Relaxed structures: Pnma GeS(001) on P-6m2 InSe(0001)

2 cells of GeS(001) on 5 of InSe(0001), with [010] along [1-100]; the film is strained by −3.2% and −4.3% in the plane and +3.7% along its normal. The learned potential PET-MAD placed the film on the substrate, for up to three pairs of terminations. DFT then relaxed up to 6 Å on each side of the interface, with the rest of the substrate held and the rest of the film rigid, and the same atoms of each slab alone.

The interface (40 Ge, 40 In, 40 S and 40 Se atoms), relaxed in r2SCAN+rVV10:
160
Lattice="0 6.9732 0 -10.0649 -3.4866 0 0 0 71.68" pbc="T T F"
Se -10.06 -3.48 7.605
Se -8.047 0.007 7.605
Se -4.021 0.007 7.605
Se -6.034 3.493 7.605
Se -2.008 3.493 7.605
In -10.06 -1.156 8.876
In -6.034 -1.156 8.876
In -8.047 2.331 8.876
In -4.021 2.331 8.876
In -2.008 5.817 8.876
In -6.039 -1.162 11.666
In -8.052 2.324 11.666
In -4.026 2.324 11.666
In 0 2.324 11.666
In -2.013 5.811 11.666
Se -8.052 0 12.933
Se -4.026 0 12.933
Se 0 0 12.933
Se -6.039 3.487 12.933
Se -2.013 3.487 12.933
Se -8.052 -2.324 16.055
Se -6.039 1.162 16.055
Se -2.013 1.162 16.055
Se -4.026 4.649 16.055
Se 0 4.649 16.055
In -8.052 0 17.323
In -4.026 0 17.323
In 0 0 17.323
In -6.039 3.487 17.323
In -2.013 3.487 17.323
In -8.052 0 20.111
In -4.026 0 20.111
In 0 0 20.111
In -6.039 3.487 20.111
In -2.013 3.487 20.111
Se -8.052 -2.324 21.379
Se -6.039 1.162 21.379
Se -2.013 1.162 21.379
Se -4.026 4.649 21.379
Se 0 4.649 21.379
Se -8.052 0 24.501
Se -4.026 0 24.501
Se 0 0 24.501
Se -6.039 3.487 24.501
Se -2.013 3.487 24.501
In -6.039 -1.162 25.768
In -8.052 2.324 25.768
In -4.026 2.324 25.768
In 0 2.324 25.768
In -2.013 5.811 25.768
In -6.039 -1.162 28.556
In -8.052 2.324 28.556
In -4.026 2.324 28.556
In 0 2.324 28.556
In -2.013 5.811 28.556
Se -8.052 0 29.824
Se -4.026 0 29.824
Se 0 0 29.824
Se -6.039 3.487 29.824
Se -2.013 3.487 29.824
Se -8.052 -2.324 32.946
Se -6.039 1.162 32.946
Se -2.013 1.162 32.946
Se -4.026 4.649 32.946
Se 0 4.649 32.946
In -8.052 0.008 34.208
In -4.024 -0.002 34.216
In -6.035 3.485 34.203
In -2.014 3.485 34.223
In -0.007 6.969 34.206
In -8.06 0.034 36.992
In -4.009 -0.023 37.01
In -6.008 3.463 36.985
In -2.021 3.46 37.026
In -0.049 6.935 36.988
Se -8.067 -2.334 38.163
Se -6.02 1.15 38.271
Se -2.015 1.142 38.308
Se -4.033 4.633 38.3
Se -0.012 4.634 38.295
Ge -7.897 -0.539 40.963
Ge -7.899 2.783 40.953
S -10.026 2.864 42.146
S -6.944 -2.366 42.154
S -10.024 -0.633 42.154
S -6.964 1.125 42.401
Ge -4.514 1.117 42.778
Ge -4.465 4.602 42.774
Ge -9.565 -2.373 43.746
Ge -9.597 1.117 43.756
S -4.842 -0.638 44.364
S -1.839 1.111 44.442
S -4.839 2.869 44.366
S -1.859 4.601 44.44
Ge -7.24 -0.634 45.045
Ge -7.238 2.863 45.043
Ge -2.174 -0.626 46.056
Ge -2.173 2.851 46.054
S -6.878 1.115 46.635
S -6.877 -2.372 46.653
S -9.903 -0.633 46.773
S -9.904 2.853 46.773
Ge -4.541 1.111 47.344
Ge -4.541 4.598 47.344
Ge -9.574 -2.379 48.381
Ge -9.574 1.107 48.381
S -4.874 -0.627 48.954
S -4.874 2.86 48.954
S -1.854 1.124 49.058
S -1.854 4.61 49.058
Ge -7.218 -0.621 49.626
Ge -7.218 2.865 49.626
Ge -2.182 -0.621 50.666
Ge -2.182 2.865 50.666
S -6.886 -2.365 51.236
S -6.886 1.121 51.236
S -9.903 -0.631 51.341
S -9.903 2.856 51.341
Ge -4.541 1.111 51.915
Ge -4.541 4.598 51.915
Ge -9.574 -2.379 52.952
Ge -9.574 1.107 52.952
S -4.874 -0.627 53.525
S -4.874 2.86 53.525
S -1.854 1.124 53.629
S -1.854 4.61 53.629
Ge -7.218 -0.621 54.197
Ge -7.218 2.865 54.197
Ge -2.182 -0.621 55.238
Ge -2.182 2.865 55.238
S -6.886 -2.365 55.807
S -6.886 1.121 55.807
S -9.903 -0.631 55.913
S -9.903 2.856 55.913
Ge -4.541 1.111 56.486
Ge -4.541 4.598 56.486
Ge -9.574 -2.379 57.524
Ge -9.574 1.107 57.524
S -4.874 -0.627 58.096
S -4.874 2.86 58.096
S -1.847 1.118 58.251
S -1.847 4.605 58.251
Ge -7.203 -0.626 58.821
Ge -7.203 2.86 58.821
Ge -2.207 -0.627 59.856
Ge -2.207 2.86 59.856
S -6.864 -2.369 60.419
S -6.864 1.117 60.419
S -9.916 -0.629 60.581
S -9.916 2.857 60.581
Ge -4.506 1.122 61.099
Ge -4.506 4.609 61.099
Ge -9.541 -2.372 62.17
Ge -9.541 1.115 62.17
S -4.954 -0.62 62.684
S -1.916 1.122 62.748
S -4.954 2.866 62.684
S -1.916 4.608 62.748
Ge -2.918 -0.621 64.037
Ge -2.918 2.866 64.037

The strained slab of Pnma GeS(001) alone (40 Ge and 40 S atoms), relaxed in r2SCAN+rVV10:
80
Lattice="0 6.9732 0 -10.0649 -3.4866 0 0 0 38.4" pbc="T T F"
Ge -7.919 -0.637 7.643
Ge -7.918 2.85 7.646
S -10.002 -0.639 8.917
S -10.002 2.848 8.917
S -6.958 -2.379 8.956
S -6.958 1.105 8.956
Ge -4.497 1.104 9.514
Ge -4.497 4.591 9.513
Ge -9.563 -2.382 10.514
Ge -9.563 1.104 10.514
S -4.856 -0.64 11.097
S -4.856 2.848 11.097
S -1.84 1.102 11.199
S -1.84 4.589 11.199
Ge -7.247 -0.641 11.805
Ge -7.248 2.846 11.804
Ge -2.172 -0.641 12.809
Ge -2.172 2.845 12.809
S -6.88 1.103 13.402
S -6.88 4.588 13.402
S -9.905 -0.644 13.537
S -9.905 2.842 13.537
Ge -4.545 1.099 14.111
Ge -4.545 4.586 14.111
Ge -9.577 -2.391 15.149
Ge -9.577 1.095 15.149
S -4.878 -0.639 15.721
S -4.878 2.848 15.721
S -1.857 1.112 15.826
S -1.857 4.598 15.826
Ge -7.221 -0.633 16.393
Ge -7.221 2.853 16.393
Ge -2.186 -0.633 17.434
Ge -2.186 2.853 17.434
S -6.89 -2.377 18.003
S -6.89 1.109 18.003
S -9.907 -0.643 18.109
S -9.907 2.844 18.109
Ge -4.545 1.099 18.683
Ge -4.545 4.586 18.683
Ge -9.577 -2.391 19.72
Ge -9.577 1.095 19.72
S -4.878 -0.639 20.293
S -4.878 2.848 20.293
S -1.857 1.112 20.397
S -1.857 4.598 20.397
Ge -7.221 -0.633 20.965
Ge -7.221 2.853 20.965
Ge -2.186 -0.633 22.006
Ge -2.186 2.853 22.006
S -6.89 -2.377 22.575
S -6.89 1.109 22.575
S -9.907 -0.643 22.68
S -9.907 2.844 22.68
Ge -4.545 1.099 23.254
Ge -4.545 4.586 23.254
Ge -9.577 -2.391 24.291
Ge -9.577 1.095 24.291
S -4.878 -0.639 24.864
S -4.878 2.848 24.864
S -1.851 1.106 25.019
S -1.851 4.593 25.019
Ge -7.207 -0.638 25.588
Ge -7.207 2.848 25.588
Ge -2.21 -0.639 26.624
Ge -2.21 2.848 26.624
S -6.868 1.105 27.187
S -6.868 4.592 27.187
S -9.919 -0.641 27.349
S -9.919 2.845 27.349
Ge -4.51 1.11 27.866
Ge -4.51 4.597 27.866
Ge -9.545 -2.384 28.938
Ge -9.545 1.103 28.938
S -4.957 -0.632 29.452
S -1.92 1.11 29.516
S -4.957 2.854 29.452
S -1.92 4.596 29.516
Ge -2.922 -0.633 30.805
Ge -2.922 2.854 30.805
